Relaxed structures: Fm-3m SrO(100) on Cmc21 K2S3(010)

4 cells of SrO(100) on 1 of K2S3(010), with [01-1] along [100]; the film is strained by +0.9% and −0.1% in the plane and +0.0% along its normal. The learned potential PET-MAD placed the film on the substrate, for up to three pairs of terminations. DFT then relaxed up to 6 Å on each side of the interface, with the rest of the substrate held and the rest of the film rigid, and the same atoms of each slab alone.

The interface (16 K, 28 O, 24 S and 28 Sr atoms), relaxed in r2SCAN+rVV10:
96
Lattice="7.2722 0 0 0 7.3464 0 0 0 50.4" pbc="T T F"
K 7.259 7.215 7.224
K 3.628 2.218 7.376
S 1.964 4.879 7.824
S 5.305 4.864 7.832
S 3.638 6.049 8.259
S 7.269 2.369 9.177
S 1.675 1.192 9.622
S 5.589 1.197 9.618
K 0.001 5.654 10.219
K 3.631 3.748 10.493
K 3.636 0.01 11.96
K 0 2.042 12.26
S 1.663 4.859 12.809
S 5.609 4.859 12.809
S 0 6.037 13.259
S 3.636 2.363 14.13
S 1.973 1.186 14.581
S 5.3 1.186 14.581
K 3.636 5.715 15.129
K 0 3.683 15.429
K 0 0.01 16.896
K 3.636 2.042 17.196
S 1.973 4.859 17.744
S 5.3 4.859 17.744
S 3.636 6.037 18.195
S 0 2.363 19.066
S 1.663 1.186 19.516
S 5.609 1.186 19.516
K 0 5.715 20.065
K 3.634 3.7 20.361
K 3.633 0.066 21.851
K 7.269 1.997 22.11
S 1.676 4.867 22.691
S 5.585 4.868 22.691
S 7.267 6.048 23.126
S 3.631 2.382 24.091
S 1.96 1.181 24.491
S 5.299 1.175 24.49
K 3.624 5.902 25
K 7.26 3.542 25.078
Sr 1.8 1.058 27.658
Sr 5.419 1.059 27.657
O 7.246 2.938 27.775
O 3.61 6.513 27.772
O 3.608 2.923 27.916
Sr 1.798 4.725 27.909
Sr 5.42 4.723 27.909
O 7.245 6.533 27.873
O 1.79 1.052 30.315
O 5.427 1.053 30.315
Sr 3.608 2.859 30.35
Sr 7.245 2.86 30.325
O 1.788 4.73 30.338
O 5.428 4.73 30.338
Sr 3.609 6.595 30.327
Sr 7.244 6.596 30.336
Sr 1.79 1.055 32.902
Sr 5.426 1.055 32.902
O 3.608 2.891 32.902
O 7.244 2.891 32.902
Sr 1.79 4.728 32.902
Sr 5.426 4.728 32.902
O 3.608 6.564 32.902
O 7.244 6.564 32.902
O 1.79 1.055 35.477
O 5.426 1.055 35.477
Sr 3.608 2.891 35.477
Sr 7.244 2.891 35.477
O 1.79 4.728 35.477
O 5.426 4.728 35.477
Sr 3.608 6.564 35.477
Sr 7.244 6.564 35.477
Sr 1.79 1.055 38.053
Sr 5.426 1.055 38.053
O 3.608 2.891 38.053
O 7.244 2.891 38.053
Sr 1.79 4.728 38.053
Sr 5.426 4.728 38.053
O 3.608 6.564 38.053
O 7.244 6.564 38.053
O 1.788 1.056 40.628
O 5.425 1.056 40.628
Sr 3.609 2.893 40.629
Sr 7.245 2.893 40.629
O 1.788 4.729 40.628
O 5.425 4.729 40.628
Sr 3.609 6.566 40.629
Sr 7.245 6.566 40.629
O 3.607 2.886 43.104
O 7.243 2.886 43.104
O 3.607 6.56 43.104
O 7.243 6.56 43.104
Sr 1.79 1.055 43.172
Sr 5.426 1.055 43.172
Sr 1.79 4.728 43.172
Sr 5.426 4.728 43.172

The strained slab of Fm-3m SrO(100) alone (28 O and 28 Sr atoms), relaxed in r2SCAN+rVV10:
56
Lattice="7.2722 0 0 0 7.3464 0 0 0 28.8" pbc="T T F"
Sr 1.786 1.057 6.721
Sr 5.423 1.057 6.721
Sr 1.786 4.73 6.721
Sr 5.423 4.73 6.721
O 3.604 2.892 6.778
O 7.24 2.892 6.778
O 3.604 6.565 6.778
O 7.24 6.565 6.778
O 1.786 1.057 9.235
O 5.423 1.057 9.235
O 1.786 4.73 9.235
O 5.423 4.73 9.235
Sr 3.604 2.893 9.26
Sr 7.241 2.893 9.26
Sr 3.604 6.566 9.26
Sr 7.241 6.566 9.26
Sr 1.787 1.057 11.825
Sr 5.423 1.057 11.825
O 3.605 2.893 11.825
O 7.241 2.893 11.825
Sr 1.787 4.73 11.825
Sr 5.423 4.73 11.825
O 3.605 6.567 11.825
O 7.241 6.567 11.825
O 1.787 1.057 14.4
O 5.423 1.057 14.4
Sr 3.605 2.893 14.4
Sr 7.241 2.893 14.4
O 1.787 4.73 14.4
O 5.423 4.73 14.4
Sr 3.605 6.567 14.4
Sr 7.241 6.567 14.4
Sr 1.787 1.057 16.976
Sr 5.423 1.057 16.976
O 3.605 2.893 16.976
O 7.241 2.893 16.976
Sr 1.787 4.73 16.976
Sr 5.423 4.73 16.976
O 3.605 6.567 16.976
O 7.241 6.567 16.976
O 1.785 1.058 19.551
O 5.421 1.058 19.551
Sr 3.606 2.895 19.551
Sr 7.242 2.895 19.551
O 1.785 4.731 19.551
O 5.421 4.731 19.551
Sr 3.606 6.569 19.551
Sr 7.242 6.569 19.551
O 3.604 2.889 22.026
O 7.24 2.889 22.026
O 3.604 6.562 22.026
O 7.24 6.562 22.026
Sr 1.786 1.057 22.095
Sr 5.423 1.057 22.095
Sr 1.786 4.73 22.095
Sr 5.423 4.73 22.095

The interface (16 K, 28 O, 24 S and 28 Sr atoms), relaxed in r2SCAN+rVV10:
96
Lattice="7.2722 0 0 0 7.3464 0 0 0 50.4" pbc="T T F"
S 0.013 2.17 6.851
S 1.71 1.093 7.382
S 5.565 1.124 7.362
K 7.266 5.798 7.661
K 3.621 3.394 8.28
K 3.641 7.344 9.7
K 0.001 2.008 9.903
S 5.591 4.847 10.342
S 1.674 4.85 10.344
S 7.267 6.008 10.806
S 3.635 2.368 11.757
S 1.973 1.186 12.207
S 5.3 1.186 12.207
K 3.636 5.715 12.756
K 0 3.683 13.056
K 0 0.01 14.523
K 3.636 2.042 14.823
S 1.973 4.859 15.371
S 5.3 4.859 15.371
S 3.636 6.037 15.822
S 0 2.363 16.693
S 1.663 1.186 17.143
S 5.609 1.186 17.143
K 0 5.715 17.692
K 3.636 3.683 17.991
K 3.636 0.01 19.459
K 0 2.042 19.759
S 1.663 4.859 20.307
S 5.609 4.859 20.307
S 0 6.056 20.741
S 3.638 2.315 21.825
S 1.945 1.169 22.274
S 5.332 1.17 22.275
K 3.639 5.664 22.544
K 0.005 3.762 22.881
K 0.008 0.099 24.845
K 3.642 2.008 25.078
S 1.93 4.896 25.216
S 5.357 4.893 25.214
S 3.646 6.045 25.419
O 0.008 1.149 27.929
O 3.643 1.279 27.992
Sr 1.812 3.11 28.123
Sr 5.476 3.109 28.123
Sr 1.85 6.644 28.111
Sr 5.439 6.644 28.111
O 3.644 4.823 28.337
O 0.008 4.895 28.304
Sr 0.008 1.2 30.637
Sr 3.644 1.22 30.632
O 1.811 3.017 30.648
O 5.478 3.017 30.648
O 1.833 6.747 30.636
O 5.455 6.747 30.635
Sr 0.008 4.886 30.704
Sr 3.645 4.878 30.714
O 0.008 1.209 33.235
O 3.644 1.209 33.235
Sr 1.826 3.045 33.235
Sr 5.463 3.045 33.235
O 0.008 4.882 33.235
O 3.644 4.882 33.235
Sr 1.826 6.718 33.235
Sr 5.463 6.718 33.235
Sr 0.008 1.209 35.81
Sr 3.644 1.209 35.81
O 1.826 3.045 35.81
O 5.463 3.045 35.81
Sr 0.008 4.882 35.81
Sr 3.644 4.882 35.81
O 1.826 6.718 35.81
O 5.463 6.718 35.81
O 0.008 1.209 38.386
O 3.644 1.209 38.386
Sr 1.826 3.045 38.386
Sr 5.463 3.045 38.386
O 0.008 4.882 38.386
O 3.644 4.882 38.386
Sr 1.826 6.718 38.386
Sr 5.463 6.718 38.386
Sr 0.009 1.21 40.961
Sr 3.645 1.21 40.961
O 1.825 3.046 40.961
O 5.461 3.046 40.961
Sr 0.009 4.884 40.961
Sr 3.645 4.884 40.961
O 1.825 6.719 40.961
O 5.461 6.719 40.961
O 0.007 1.204 43.436
O 3.643 1.204 43.436
O 0.007 4.877 43.436
O 3.643 4.877 43.436
Sr 1.826 3.045 43.505
Sr 5.462 3.045 43.505
Sr 1.826 6.718 43.505
Sr 5.462 6.718 43.505
